Relaxed structures from a DFT study of an O vacancy near the interface of amorphous Al2O3 on amorphous InGa3Zn2O8

They can include metastable forms and reference structures, such as a clean host or a free molecule. Learned potentials proposed many of the starting structures, and made any amorphous part.

A reaction's end (Al52Ga30H2In10O157Zn20), relaxed in r2SCAN:
271
Lattice="11 0 0 0 11 0 0 0 25.3497" pbc="T T T"
Ga 8.426 3.849 0.202
O 7.745 9.274 0.226
O 0.216 9.921 0.26
In 2.616 4.036 0.477
Zn 7.381 0.222 0.637
Zn 3.597 0.674 0.682
H 6.617 6.481 0.801
H 5.107 8.078 0.774
Ga 9.496 9.069 0.887
O 3.832 5.66 1.047
Ga 3.458 7.561 1.02
Ga 5.651 5.213 1.09
O 9.012 5.401 1.149
O 5.837 3.265 1.249
In 0.007 6.208 1.235
O 1.515 7.772 1.192
O 9.053 2.79 1.604
O 3.019 2.335 1.661
Zn 0.001 2.877 1.656
O 3.254 10.075 1.72
O 0.378 0.968 1.766
Zn 1.372 9.776 1.892
O 8.914 10.539 2.095
O 6.2 0.372 2.202
O 0.883 4.474 2.283
O 9.804 7.784 2.289
Ga 6.017 2.119 2.648
Zn 8.235 6.398 2.682
O 3.873 7.817 2.908
O 5.88 5.553 2.975
Ga 10.214 0.389 3.106
O 7.175 7.973 3.108
Zn 8.726 3.663 3.247
Ga 2.791 2.006 3.437
In 7.225 9.999 3.447
Ga 3.797 9.821 3.463
Ga 5.556 7.318 3.558
O 0.3 9.833 3.584
O 4.611 2.539 3.889
O 7.271 2.49 3.936
O 0.856 6.708 3.859
Ga 10.62 8.076 3.933
Zn 4.675 4.569 4.013
O 2.816 0.328 4.098
Ga 1.216 4.802 4.076
O 9.966 1.843 4.273
O 8.676 5.245 4.256
Zn 2.67 7.156 4.395
O 5.364 9.701 4.415
O 1.722 2.938 4.565
O 3.017 5.235 4.731
O 8.592 10.674 4.908
O 2.864 8.926 5.117
Zn 1.516 10.374 5.099
Ga 8.257 1.516 5.198
O 5.113 7.231 5.348
Ga 5.422 2.429 5.601
O 9.965 8.005 5.619
O 5.852 4.235 5.698
O 0.441 4.675 5.807
Zn 10.669 2.863 5.859
O 6.593 1.115 6.083
Ga 4.519 8.868 6.057
In 7.788 4.968 6.163
O 8.71 2.851 6.498
In 2.37 3.869 6.543
Zn 4.758 5.812 6.526
Zn 10.694 6.334 6.559
In 9.083 9.591 6.684
O 0.47 10.323 6.664
O 3.975 2.428 6.754
O 4.494 10.458 7.049
O 7.062 9.171 7.239
O 0.928 2.427 7.435
O 1.288 7.074 7.42
Ga 6.281 10.816 7.411
O 9.143 5.727 7.462
O 6.292 5.975 7.725
Ga 0.807 8.763 7.725
Zn 1.512 0.552 7.764
O 3.514 5.095 7.78
O 4.155 8.067 7.896
O 8.827 0.266 8.086
Ga 4.421 1.946 8.466
In 8.041 2.233 8.499
O 10.081 8.859 8.466
O 6.115 1.208 8.689
Zn 2.806 6.706 8.703
In 6.156 7.833 8.801
O 1.96 9.622 8.829
Ga 3.829 9.81 8.761
O 3.139 0.768 8.943
Ga 5.518 4.832 9.062
Ga 0.374 2.731 9.207
O 7.165 3.989 9.215
Zn 8.79 5.138 9.245
O 9.668 3.238 9.534
O 5.5 9.742 9.646
O 0.224 0.889 9.737
O 4.507 3.32 9.679
O 1.605 3.957 9.826
Ga 9.575 10.938 9.785
Ga 9.496 7.923 9.924
O 4.88 6.301 10.017
O 7.769 7.355 10.004
Zn 1.867 0.066 10.377
O 10.053 6.24 10.364
Zn 6.315 0.27 10.565
O 8.209 1.025 10.57
O 2.054 6.947 10.592
Ga 3.076 3.367 10.828
O 9.809 9.489 10.991
In 0.726 5.398 11.191
O 3.006 9.8 11.241
O 2.458 1.76 11.509
In 9.167 2.615 11.671
Zn 7.873 6.32 11.737
Ga 4.475 6.366 11.807
Ga 2.202 8.297 11.866
O 5.322 1.041 12.052
O 0.008 3.541 12.073
O 8.222 4.473 12.146
O 3.534 4.687 12.053
Zn 3.678 0.173 12.472
O 6.115 6.895 12.452
O 10.295 1.054 12.806
Ga 1.068 1.551 12.769
Ga 9.877 9.135 12.847
O 3.51 7.502 12.957
O 8.541 7.847 12.974
O 0.656 8.357 12.987
O 0.673 5.669 13.291
Ga 6.2 1.872 13.398
O 1.981 0.042 13.456
Ga 6.785 8.252 13.549
O 8.045 2.119 13.617
O 6.003 3.684 13.67
Al 0.179 4.079 13.848
Zn 4.12 4.123 13.765
Al 7.847 4.101 13.829
O 6.605 10.048 13.773
O 1.396 2.791 14.026
Al 0.738 7.092 14.269
O 9.737 10.035 14.446
Ga 9.467 0.952 14.574
O 9.556 4.034 14.589
O 7.525 5.615 14.795
Al 3.78 7.526 14.801
O 4.233 5.723 14.991
O 5.546 1.372 15.112
O 5.802 7.632 15.095
O 3.429 9.326 15.077
Al 2.056 10.486 15.104
O 2.132 6.843 15.262
O 10.379 7.3 15.336
Al 6.512 10.857 15.308
O 3.337 3.447 15.506
Al 5.904 5.807 15.616
Al 8.818 6.507 15.714
Al 1.532 2.525 15.799
O 0.868 4.317 15.833
Al 2.568 5.157 15.835
O 8.101 0.39 15.908
O 10.59 1.921 15.873
O 2.352 0.962 16.018
Al 9.999 9.012 15.955
O 0.742 9.667 16.014
O 8.311 8.227 16.079
Al 4.847 2.716 16.154
Al 9.878 3.585 16.369
O 5.872 4.146 16.477
O 5.798 9.823 16.519
Al 6.645 8.229 16.733
Al 4.13 9.377 16.724
O 8.177 2.897 16.943
O 9.072 5.207 16.928
O 4.126 7.664 17.008
O 6.757 6.386 17.177
Al 7.396 4.449 17.354
Al 8.065 1.237 17.466
O 4.408 1.966 17.648
O 2.673 5.317 17.581
O 2.985 10.217 17.641
O 1.658 2.592 17.744
Al 1.234 9.644 17.743
Al 2.785 1.045 17.89
Al 2.955 6.987 18.132
O 10.283 9.141 18.071
O 10.438 3.494 18.179
O 1.5 7.98 18.221
O 6.639 0.655 18.329
Al 1.323 4.352 18.348
O 9.472 0.844 18.465
Al 0.036 1.825 18.51
O 6.955 8.561 18.46
O 1.01 0.233 18.557
O 0.249 5.745 18.602
Al 9.582 5.072 18.942
Al 7.362 6.858 18.924
Al 10.862 7.456 18.945
O 7.628 4.785 19.083
O 9.108 6.883 19.07
Al 5.229 1.592 19.2
Al 9.559 10.272 19.321
Al 6.482 10.086 19.372
O 4.822 9.379 19.634
O 3.482 0.976 19.654
O 3.566 6.801 19.755
O 2.049 4.25 20.064
O 6.055 6.445 20.057
O 0.596 1.923 20.22
O 6.025 2.945 20.15
O 8.067 10.126 20.215
Al 1.11 0.168 20.453
Al 6.275 4.725 20.521
O 5.788 0.48 20.603
Al 5.015 7.85 20.597
O 2.236 9.757 20.603
O 9.899 4.71 20.665
O 0.288 7.517 20.666
O 10.561 10.338 20.736
Al 3.904 10.526 20.657
Al 3.059 5.527 20.843
Al 1.433 3.04 21.232
Al 6.678 1.811 21.478
O 4.498 4.71 21.526
Al 0.154 5.834 21.523
Al 1.823 8.165 21.533
O 6.382 8.572 21.553
O 8.337 2.399 21.949
O 1.894 6.272 21.924
O 3.72 8.12 21.881
Al 7.704 9.595 21.881
O 7.282 4.936 22.026
Al 8.975 4.248 22.14
O 1.105 0.434 22.247
O 2.796 2.453 22.255
O 0.557 4.002 22.381
O 4.004 10.956 22.473
Al 10.714 10.209 22.561
Al 4.229 3.385 22.682
O 9.194 9.08 22.699
O 7.216 0.167 22.791
O 5.688 2.395 22.838
O 9.894 6.024 22.758
Al 2.565 0.828 23.045
O 0.885 8.856 23.01
Al 8.572 1.431 23.454
Al 6.706 5.754 23.504
Al 9.37 7.487 23.517
Al 4.274 8.075 23.512
Al 5.485 10.948 23.499
O 10.046 0.501 23.832
O 9.381 3.712 23.908
O 5.309 6.718 23.912
O 7.744 7.088 24.028
Al 0.151 3.955 24.06
O 5.493 9.281 24.052
O 4.145 3.541 24.433
O 2.906 8.149 24.598
O 2.156 0.528 24.698
O 6.762 4.407 24.695
Al 5.825 2.676 24.77
Al 1.105 8.448 24.773
O 5.202 0.932 24.945
O 7.61 1.883 24.882
Al 6.52 8.085 24.949
O 1.015 5.17 24.994
O 10.357 7.707 24.975
O 0.577 2.583 25.073
Al 0.436 0.758 25.214

A reaction's end (Al52Ga30H2In10O157Zn20), relaxed in HSE06:
271
Lattice="11 0 0 0 11 0 0 0 25.3497" pbc="T T T"
O 0.222 9.947 0.177
Ga 8.388 3.845 0.265
In 2.461 3.86 0.426
H 6.04 7.285 0.541
Zn 7.445 0.31 0.569
Zn 3.692 0.615 0.658
Ga 9.468 9.101 0.821
O 3.711 5.511 0.943
Ga 5.429 4.851 1.012
H 6.497 7.66 1.017
O 8.931 5.438 1.109
Ga 3.077 7.266 1.108
O 5.754 3.022 1.162
In 10.902 6.173 1.25
O 1.321 7.792 1.266
O 3.019 2.256 1.642
O 9.034 2.809 1.635
O 0.325 0.937 1.741
Zn 10.954 2.838 1.738
O 3.207 10.066 1.69
Zn 1.32 9.953 1.881
O 8.893 10.542 2.005
O 6.188 0.292 2.105
O 0.856 4.456 2.236
O 9.739 7.819 2.252
Ga 5.99 1.999 2.655
O 5.88 5.523 2.688
Zn 8.24 6.38 2.722
O 3.906 7.739 2.683
O 7.112 7.968 2.87
Ga 10.133 0.363 3.146
Zn 8.726 3.594 3.346
Ga 2.806 1.996 3.437
Ga 5.544 7.288 3.433
Ga 3.789 9.826 3.405
In 7.232 9.967 3.384
O 0.276 9.854 3.575
O 0.84 6.701 3.779
O 7.248 2.418 3.896
O 4.618 2.525 3.853
Ga 10.619 8.082 3.882
Zn 4.757 4.581 3.972
Ga 1.222 4.782 4.029
O 2.837 0.314 4.08
O 9.929 1.887 4.242
O 8.599 5.24 4.254
Zn 2.667 7.116 4.327
O 5.376 9.579 4.29
O 1.718 2.937 4.521
O 3.033 5.226 4.579
O 8.629 10.668 4.799
O 2.925 8.878 4.968
Zn 1.551 10.313 5.082
Ga 8.226 1.489 5.205
O 5.132 7.133 5.213
Ga 5.402 2.418 5.591
O 5.846 4.228 5.62
O 9.944 8.011 5.563
O 0.43 4.694 5.739
Zn 10.601 2.912 5.893
O 6.555 1.058 6.019
Ga 4.577 8.799 5.97
In 7.77 4.973 6.184
O 8.645 2.854 6.486
In 2.34 3.864 6.501
Zn 4.755 5.793 6.524
Zn 10.688 6.351 6.527
In 9.057 9.567 6.65
O 3.95 2.422 6.726
O 0.576 10.311 6.691
O 4.495 10.406 6.947
O 7.035 9.133 7.168
O 0.89 2.487 7.426
O 1.239 7.105 7.432
Ga 6.271 10.792 7.39
O 9.151 5.723 7.456
Zn 1.514 0.646 7.697
O 3.439 5.11 7.706
O 6.293 5.909 7.717
O 4.202 8.006 7.767
Ga 0.808 8.793 7.796
O 8.778 0.252 8.035
Ga 4.389 1.934 8.437
In 8.02 2.224 8.505
O 10.062 8.925 8.499
Ga 3.836 9.762 8.635
O 6.084 1.195 8.654
Zn 2.774 6.705 8.658
In 6.167 7.806 8.764
O 3.114 0.718 8.873
O 2.036 9.45 8.95
Ga 5.571 4.81 9.113
Ga 0.372 2.718 9.223
Zn 8.839 5.11 9.231
O 7.195 3.976 9.325
O 9.662 3.21 9.536
O 4.482 3.318 9.639
O 5.473 9.719 9.569
O 0.235 0.855 9.695
Ga 9.578 10.898 9.725
O 1.597 3.955 9.848
Ga 9.475 7.928 9.932
O 4.894 6.298 10
O 7.753 7.352 10.01
Zn 1.88 0.005 10.333
O 10.048 6.253 10.387
Zn 6.286 0.252 10.535
O 8.207 0.989 10.546
O 2.111 6.918 10.642
Ga 3.08 3.377 10.821
O 9.798 9.475 11.016
In 0.731 5.415 11.162
O 2.962 9.826 11.37
O 2.452 1.788 11.539
In 9.11 2.589 11.638
Zn 7.85 6.306 11.743
Ga 4.446 6.378 11.778
Ga 2.194 8.293 11.895
O 10.978 3.516 12.004
O 5.341 1.035 12.073
O 3.57 4.677 12.055
O 8.259 4.467 12.223
Zn 3.65 0.233 12.488
O 6.087 6.891 12.464
Ga 1.062 1.612 12.796
Ga 9.862 9.098 12.847
O 10.287 1.124 12.865
O 3.493 7.471 12.986
O 8.522 7.823 13.02
O 0.649 8.332 13.034
O 0.615 5.638 13.301
Ga 6.203 1.863 13.42
O 1.957 0.135 13.522
Ga 6.763 8.245 13.548
O 8.038 2.12 13.673
O 6.013 3.671 13.731
Al 0.037 4.053 13.701
Zn 4.147 4.137 13.767
O 6.609 10.036 13.815
Al 7.838 4.081 13.881
O 1.269 2.867 14.114
Al 0.723 7.049 14.284
O 9.729 10.031 14.441
Ga 9.46 0.955 14.589
O 9.562 4.045 14.668
Al 3.753 7.493 14.798
O 7.522 5.594 14.866
O 4.233 5.71 15.033
O 5.551 1.371 15.146
O 5.793 7.626 15.116
O 3.362 9.298 15.082
Al 2.014 10.493 15.116
O 2.115 6.775 15.286
Al 6.521 10.864 15.329
O 10.372 7.283 15.365
O 3.335 3.417 15.504
Al 5.896 5.809 15.653
Al 8.811 6.5 15.753
O 8.108 0.389 15.945
Al 1.477 2.499 15.864
Al 2.597 5.102 15.867
Al 9.987 9.005 15.916
O 10.561 1.901 15.958
O 0.713 9.675 16.049
O 2.336 0.943 16.07
O 8.315 8.22 16.123
Al 4.847 2.711 16.18
O 0.904 4.276 16.172
Al 9.88 3.573 16.431
O 5.855 4.151 16.528
O 5.774 9.832 16.523
Al 6.627 8.24 16.733
Al 4.107 9.383 16.683
O 8.165 2.909 17.036
O 9.048 5.206 16.995
O 4.121 7.685 17.031
O 6.718 6.412 17.224
Al 7.364 4.46 17.41
Al 8.092 1.232 17.498
O 2.739 5.295 17.608
O 4.432 1.967 17.694
O 3.02 10.2 17.696
O 1.655 2.524 17.818
Al 1.233 9.649 17.763
Al 2.811 1.036 17.921
Al 2.91 6.974 18.064
O 10.423 3.489 18.241
Al 1.255 4.349 18.182
O 1.503 7.99 18.228
O 10.307 9.145 18.153
O 6.665 0.646 18.364
O 9.465 0.819 18.541
O 6.913 8.596 18.462
O 1.021 0.205 18.607
Al 0.04 1.813 18.558
O 0.25 5.789 18.553
Al 9.596 5.132 18.906
Al 7.348 6.904 18.95
Al 10.856 7.485 18.941
O 7.535 4.901 19.135
O 9.097 6.924 19.065
Al 5.274 1.623 19.258
Al 6.529 10.128 19.395
Al 9.579 10.246 19.387
O 3.533 0.947 19.688
O 3.518 6.764 19.71
O 1.971 4.246 20.022
O 4.989 9.337 19.951
O 6.056 2.994 20.179
O 0.593 1.888 20.262
O 6.126 6.633 20.275
O 8.068 9.955 20.283
Al 1.138 0.148 20.464
Al 4.755 7.717 20.542
Al 6.283 4.779 20.584
O 9.914 4.819 20.62
O 2.275 9.713 20.612
O 5.879 0.532 20.651
O 0.282 7.54 20.672
Al 3.918 10.537 20.709
Al 2.996 5.462 20.776
O 10.565 10.382 20.81
Al 1.419 3.044 21.216
Al 6.809 1.883 21.532
O 4.48 4.758 21.475
Al 0.179 5.842 21.466
Al 1.796 8.166 21.554
O 8.461 2.661 21.847
O 1.901 6.266 21.88
O 3.734 8.061 21.972
Al 7.953 9.986 22.041
Al 9.018 4.371 22.094
O 7.297 5.007 22.081
O 1.21 0.427 22.242
O 2.83 2.506 22.23
O 0.522 3.991 22.365
O 3.994 10.932 22.476
Al 10.819 10.295 22.638
O 7.606 0.581 22.658
Al 4.263 3.443 22.665
O 6.488 9.321 22.705
O 5.784 2.59 22.823
O 9.953 6.019 22.751
O 9.334 9.174 22.763
O 0.944 8.863 23.041
Al 2.626 0.9 23.056
Al 8.765 1.778 23.426
Al 9.466 7.527 23.451
Al 5.377 10.578 23.515
Al 6.773 5.782 23.563
Al 4.116 7.919 23.664
O 10.167 0.687 23.825
O 5.4 6.781 23.812
O 9.363 3.704 23.928
O 7.831 7.132 23.901
Al 0.126 4.022 24.051
Al 6.676 8.423 24.306
O 4.143 3.502 24.43
O 5.021 9.173 24.565
O 2.199 0.614 24.697
Al 5.813 2.528 24.683
O 2.739 7.795 24.678
O 5.272 0.811 24.78
O 7.637 2.042 24.849
Al 1.024 8.417 24.814
O 6.7 4.63 24.921
O 0.969 5.224 24.986
O 10.328 7.71 24.961
O 0.626 2.665 25.09
Al 0.47 0.814 25.205
O 7.806 9.433 25.293

A reaction's end (Al52Ga30H2In10O157Zn20), relaxed in HSE06:
271
Lattice="11 0 0 0 11 0 0 0 25.3497" pbc="T T T"
Ga 8.435 3.878 0.18
O 7.747 9.271 0.211
O 0.213 9.918 0.245
In 2.636 4.034 0.445
Zn 7.337 0.207 0.613
Zn 3.587 0.681 0.666
H 5.141 8.072 0.739
H 6.638 6.423 0.778
Ga 9.494 9.069 0.876
O 3.83 5.658 1.015
Ga 3.463 7.553 0.996
Ga 5.641 5.21 1.115
O 9.021 5.423 1.118
O 5.843 3.271 1.241
In 0.007 6.21 1.206
O 1.519 7.764 1.162
O 9.059 2.82 1.573
Zn 0.009 2.886 1.607
O 0.366 0.973 1.733
O 3.007 2.352 1.653
O 3.25 10.089 1.723
Zn 1.371 9.775 1.869
O 8.914 10.524 2.097
O 6.212 0.379 2.215
O 0.843 4.492 2.278
O 9.815 7.789 2.273
Ga 6.021 2.127 2.643
Zn 8.241 6.403 2.666
O 3.887 7.821 2.871
O 5.855 5.568 2.981
Ga 10.215 0.398 3.073
O 7.178 7.972 3.104
Zn 8.727 3.64 3.237
Ga 2.798 2.015 3.432
In 7.232 9.992 3.436
Ga 3.802 9.827 3.455
Ga 5.557 7.336 3.565
O 0.299 9.848 3.567
O 7.269 2.487 3.933
O 4.615 2.551 3.879
O 0.846 6.729 3.864
Ga 10.616 8.095 3.921
Zn 4.672 4.584 4.036
O 2.833 0.339 4.093
Ga 1.198 4.815 4.057
O 8.655 5.232 4.233
O 9.947 1.822 4.266
Zn 2.676 7.153 4.348
O 5.372 9.653 4.39
O 1.715 2.943 4.547
O 2.992 5.234 4.692
O 8.55 10.664 4.928
O 2.875 8.922 5.082
Zn 1.523 10.361 5.078
Ga 8.239 1.503 5.195
O 5.093 7.203 5.35
Ga 5.407 2.434 5.596
O 9.948 8.036 5.603
O 5.853 4.234 5.709
O 0.413 4.675 5.773
Zn 10.651 2.862 5.853
Ga 4.509 8.844 6.046
O 6.567 1.115 6.071
In 7.79 4.938 6.127
O 8.692 2.836 6.496
In 2.343 3.871 6.503
Zn 10.678 6.348 6.531
Zn 4.753 5.804 6.582
O 3.967 2.446 6.747
In 9.053 9.586 6.69
O 0.507 10.34 6.666
O 4.488 10.437 7.027
O 7.052 9.178 7.265
O 0.922 2.451 7.435
O 9.118 5.716 7.42
O 1.224 7.112 7.442
Ga 6.262 10.821 7.4
O 3.405 5.119 7.729
Ga 0.789 8.804 7.747
Zn 1.513 0.58 7.766
O 6.279 5.95 7.773
O 4.154 8.055 7.894
O 8.832 0.274 8.083
Ga 4.418 1.967 8.453
In 8.057 2.224 8.511
O 10.06 8.901 8.484
O 6.111 1.219 8.675
Zn 2.746 6.704 8.686
Ga 3.829 9.804 8.735
In 6.142 7.831 8.816
O 3.148 0.774 8.924
O 1.974 9.613 8.852
Ga 5.596 4.832 9.148
Ga 0.39 2.731 9.215
Zn 8.835 5.127 9.214
O 7.211 3.97 9.268
O 9.686 3.229 9.532
O 5.485 9.749 9.635
O 0.242 0.883 9.718
O 4.497 3.348 9.656
Ga 9.591 10.937 9.777
O 1.6 3.954 9.868
Ga 9.479 7.939 9.933
O 7.759 7.365 10.012
O 4.909 6.294 10.055
O 10.059 6.257 10.342
Zn 1.901 0.075 10.377
Zn 6.313 0.282 10.557
O 8.229 1.031 10.564
O 2.054 6.93 10.617
Ga 3.084 3.376 10.84
O 9.801 9.494 11.003
In 0.703 5.405 11.203
O 2.99 9.794 11.283
O 2.463 1.765 11.521
In 9.17 2.619 11.679
Zn 7.86 6.325 11.755
Ga 4.478 6.366 11.834
Ga 2.204 8.282 11.886
O 5.345 1.031 12.074
O 10.986 3.565 12.082
O 3.578 4.672 12.067
O 8.219 4.472 12.165
Zn 3.698 0.151 12.493
O 6.111 6.903 12.482
O 10.318 1.075 12.823
Ga 1.094 1.541 12.802
Ga 9.879 9.125 12.857
O 3.507 7.49 12.982
O 8.536 7.855 12.984
O 0.652 8.345 12.998
O 0.671 5.666 13.301
Ga 6.22 1.856 13.423
O 2.007 0.053 13.495
O 8.061 2.11 13.62
Ga 6.787 8.252 13.577
O 6.023 3.664 13.703
Al 0.169 4.077 13.847
Zn 4.147 4.124 13.787
Al 7.854 4.096 13.846
O 6.6 10.043 13.807
O 1.394 2.806 14.037
Al 0.739 7.083 14.282
O 9.741 10.037 14.45
Ga 9.474 0.956 14.58
O 9.558 4.036 14.607
O 7.532 5.609 14.818
Al 3.778 7.517 14.833
O 4.24 5.72 15.014
O 5.555 1.367 15.132
O 5.812 7.625 15.121
O 3.438 9.318 15.095
Al 2.071 10.483 15.136
O 2.131 6.826 15.273
O 10.375 7.297 15.341
Al 6.516 10.852 15.338
O 3.346 3.444 15.516
Al 5.911 5.804 15.636
Al 8.816 6.505 15.737
Al 1.526 2.528 15.81
Al 2.573 5.145 15.848
O 8.107 0.394 15.918
O 10.593 1.924 15.877
O 0.872 4.312 15.862
O 2.348 0.97 16.033
Al 10.005 9.009 15.952
O 0.743 9.662 16.02
O 8.32 8.226 16.095
Al 4.853 2.715 16.168
Al 9.886 3.583 16.381
O 5.877 4.144 16.496
O 5.802 9.812 16.543
Al 4.136 9.365 16.744
Al 6.657 8.223 16.75
O 9.081 5.203 16.944
O 8.187 2.898 16.958
O 4.112 7.652 17.006
O 6.771 6.381 17.189
Al 7.406 4.447 17.361
Al 8.07 1.237 17.476
O 2.671 5.311 17.591
O 2.974 10.215 17.629
O 4.412 1.959 17.656
Al 1.228 9.639 17.749
O 1.659 2.587 17.755
Al 2.786 1.043 17.893
Al 2.945 6.98 18.134
O 10.29 9.139 18.076
O 10.448 3.495 18.188
O 1.498 7.978 18.23
O 6.648 0.648 18.339
Al 1.315 4.349 18.343
O 9.485 0.848 18.461
Al 0.046 1.825 18.512
O 6.952 8.542 18.478
O 1.01 0.227 18.562
O 0.251 5.745 18.611
Al 9.587 5.074 18.946
Al 7.366 6.843 18.938
Al 10.862 7.454 18.953
O 7.628 4.786 19.089
O 9.112 6.878 19.076
Al 5.237 1.575 19.2
Al 9.576 10.281 19.314
Al 6.484 10.066 19.396
O 4.805 9.379 19.605
O 3.487 0.966 19.651
O 3.572 6.795 19.749
O 2.051 4.252 20.059
O 6.055 6.436 20.068
O 0.605 1.919 20.221
O 6.033 2.931 20.152
O 8.086 10.143 20.201
Al 1.114 0.165 20.451
Al 6.275 4.714 20.523
O 5.79 0.466 20.603
Al 5.014 7.852 20.571
O 2.234 9.752 20.602
Al 3.9 10.514 20.649
O 9.9 4.707 20.667
O 0.289 7.51 20.67
O 10.568 10.335 20.732
Al 3.066 5.522 20.836
Al 1.441 3.042 21.222
Al 6.691 1.797 21.468
O 4.498 4.69 21.518
Al 0.163 5.825 21.518
Al 1.825 8.16 21.525
O 6.388 8.616 21.482
O 8.338 2.405 21.944
O 1.904 6.274 21.913
O 3.729 8.124 21.865
Al 7.717 9.61 21.861
O 7.282 4.936 22.023
Al 8.973 4.25 22.135
O 1.102 0.428 22.242
O 2.794 2.447 22.251
O 0.574 4.011 22.367
O 3.998 10.957 22.461
Al 10.717 10.204 22.552
Al 4.238 3.361 22.667
O 9.195 9.077 22.685
O 7.231 0.176 22.766
O 5.68 2.348 22.828
O 9.903 6.019 22.754
Al 2.561 0.822 23.032
O 0.888 8.852 23.002
Al 8.578 1.438 23.445
Al 6.71 5.751 23.503
Al 9.379 7.486 23.501
Al 4.282 8.1 23.495
Al 5.491 10.986 23.465
O 10.046 0.498 23.816
O 9.392 3.706 23.891
O 5.329 6.748 23.887
Al 0.159 3.95 24.039
O 7.751 7.089 24.011
O 5.511 9.307 24.007
O 4.161 3.53 24.414
O 2.92 8.165 24.588
O 2.155 0.522 24.682
O 6.779 4.383 24.66
Al 5.844 2.674 24.761
Al 1.109 8.453 24.761
O 5.213 0.927 24.945
O 7.611 1.867 24.868
Al 6.524 8.102 24.902
O 0.582 2.572 25.038
O 1.025 5.144 24.992
O 10.362 7.712 24.959
Al 0.433 0.753 25.188
